Relaxed crystal structures

Ge4Se3S (Pmn21), relaxed in HSE06:
{"group": "Pmn2_1", "cell": {"a": 11.226, "b": 5.708, "c": 5.701}, "sites": [["Ge", "2a", 0, 0.208, 0], ["Ge", "2a", 0, 0.7781, 0.5246], ["Ge", "4b", 0.2486, 0.7254, 0.0052], ["Se", "2a", 0, 0.2279, 0.4605], ["Se", "4b", 0.2499, 0.2671, 0.9589], ["S", "2a", 0, 0.7857, 0.9537]]}
